Relaxed structures from a DFT study of Si(nPr)(OMe)3 adsorbed on Ru(0001), with a quarter layer of O in hcp hollows (2×2)

They can include metastable forms and reference structures, such as a clean host or a free molecule. Learned potentials proposed many of the starting structures, and made any amorphous part.

A slab (C6H16O10Ru112Si), relaxed in vdW-DF2 with the first 56 atoms held:
145
Lattice="14.7878 0 0 -7.3939 12.8066 0 0 0 32.1222" pbc="T T F"
Ru 4.225 0.61 5.181
Ru 11.619 0.61 5.181
Ru -0.529 1.524 5.181
Ru 6.866 1.524 5.181
Ru 2.113 2.439 5.181
Ru 9.506 2.439 5.181
Ru 4.753 3.354 5.181
Ru 12.147 3.354 5.181
Ru 0 4.269 5.181
Ru 7.394 4.269 5.181
Ru 2.64 5.184 5.181
Ru 10.035 5.184 5.181
Ru -2.113 6.098 5.181
Ru 5.282 6.098 5.181
Ru 0.528 7.013 5.181
Ru 7.922 7.013 5.181
Ru -4.225 7.928 5.181
Ru 3.169 7.928 5.181
Ru -1.584 8.843 5.181
Ru 5.81 8.843 5.181
Ru 1.056 9.757 5.181
Ru 8.45 9.757 5.181
Ru -3.697 10.672 5.181
Ru 3.697 10.672 5.181
Ru -1.056 11.587 5.181
Ru 6.337 11.587 5.181
Ru -5.809 12.502 5.181
Ru 1.584 12.502 5.181
Ru 5.809 0.305 7.384
Ru 13.203 0.305 7.384
Ru 1.056 1.22 7.384
Ru 8.45 1.22 7.384
Ru 3.697 2.135 7.384
Ru 11.09 2.135 7.384
Ru -1.056 3.05 7.384
Ru 6.337 3.05 7.384
Ru 1.584 3.963 7.384
Ru 8.979 3.963 7.384
Ru 4.225 4.878 7.384
Ru 11.619 4.878 7.384
Ru -0.528 5.793 7.384
Ru 6.866 5.793 7.384
Ru 2.113 6.708 7.384
Ru 9.506 6.708 7.384
Ru -2.641 7.623 7.384
Ru 4.753 7.623 7.384
Ru 0 8.537 7.384
Ru 7.394 8.537 7.384
Ru -4.753 9.452 7.384
Ru 2.64 9.452 7.384
Ru -2.113 10.367 7.384
Ru 5.282 10.367 7.384
Ru 0.528 11.282 7.384
Ru 7.922 11.282 7.384
Ru -4.225 12.197 7.384
Ru 3.169 12.197 7.384
Ru 4.225 0.609 9.546
Ru 9.503 2.435 9.546
Ru 0 4.267 9.545
Ru 5.281 6.095 9.546
Ru -4.227 7.925 9.546
Ru 6.337 11.584 9.544
Ru 11.629 0.621 9.632
Ru -0.561 1.53 9.611
Ru 6.875 1.494 9.591
Ru 2.133 2.463 9.612
Ru 12.156 3.319 9.612
Ru 4.716 3.362 9.611
Ru 7.415 4.298 9.61
Ru 2.65 5.149 9.614
Ru 10.001 5.191 9.613
Ru -2.094 6.118 9.61
Ru 0.493 7.013 9.608
Ru 7.932 6.981 9.613
Ru 3.192 7.951 9.612
Ru -1.577 8.807 9.61
Ru 5.776 8.848 9.611
Ru 1.053 9.763 9.564
Ru 8.472 9.781 9.611
Ru -3.73 10.678 9.612
Ru 3.701 10.652 9.635
Ru -1.032 11.603 9.614
Ru -5.798 12.467 9.609
Ru 1.562 12.499 9.629
Ru 5.893 0.307 11.744
Ru 1.058 1.218 11.672
Ru 8.367 1.175 11.745
Ru 6.333 3.055 11.665
Ru 11.616 4.877 11.673
Ru 2.11 6.702 11.671
Ru 7.395 8.536 11.672
Ru -2.12 10.36 11.67
Ru 13.184 0.404 11.771
Ru 11.202 2.126 11.78
Ru 3.661 2.235 11.79
Ru -1.123 2.97 11.783
Ru 1.69 3.941 11.789
Ru 8.943 4.069 11.785
Ru 4.157 4.799 11.788
Ru 6.972 5.773 11.79
Ru -0.566 5.883 11.784
Ru 9.44 6.631 11.787
Ru -2.539 7.599 11.784
Ru 4.725 7.713 11.785
Ru -0.075 8.437 11.773
Ru 2.759 9.407 11.78
Ru -4.786 9.549 11.786
Ru 5.226 10.28 11.775
Ru 8.038 11.258 11.782
Ru 0.472 11.389 11.842
Ru -4.291 12.118 11.785
Ru 3.156 12.201 11.756
O 4.23 0.608 12.923
O 9.51 2.439 12.91
O 0.001 4.263 12.916
O 5.284 6.093 12.919
O -4.226 7.928 12.918
O 1.078 9.68 12.888
O 6.357 11.58 12.902
O 2.965 12.292 14.299
O 0.324 11.944 14.395
H 12.042 0.701 14.656
H 7.205 1.936 14.654
H -1.163 10.511 14.682
H 4.94 11.751 14.739
H -1.722 12.21 14.757
C -0.93 11.516 15.038
C 4.252 12.55 14.995
Si 1.623 12.433 15.33
H 8.253 4.081 15.428
H 9.629 1.976 15.534
H 1.458 9.552 15.619
C 7.471 2.066 15.708
H 6.529 4.036 15.816
C 8.836 1.375 15.994
C 7.495 3.572 16.031
H -0.817 11.496 16.122
H 4.1 12.574 16.075
H 3.123 9.805 16.192
H 6.68 1.577 16.288
C 2.068 9.967 16.425
O 1.811 11.395 16.602
H 9.029 1.369 17.072
H 7.73 3.747 17.085
H 1.824 9.478 17.366
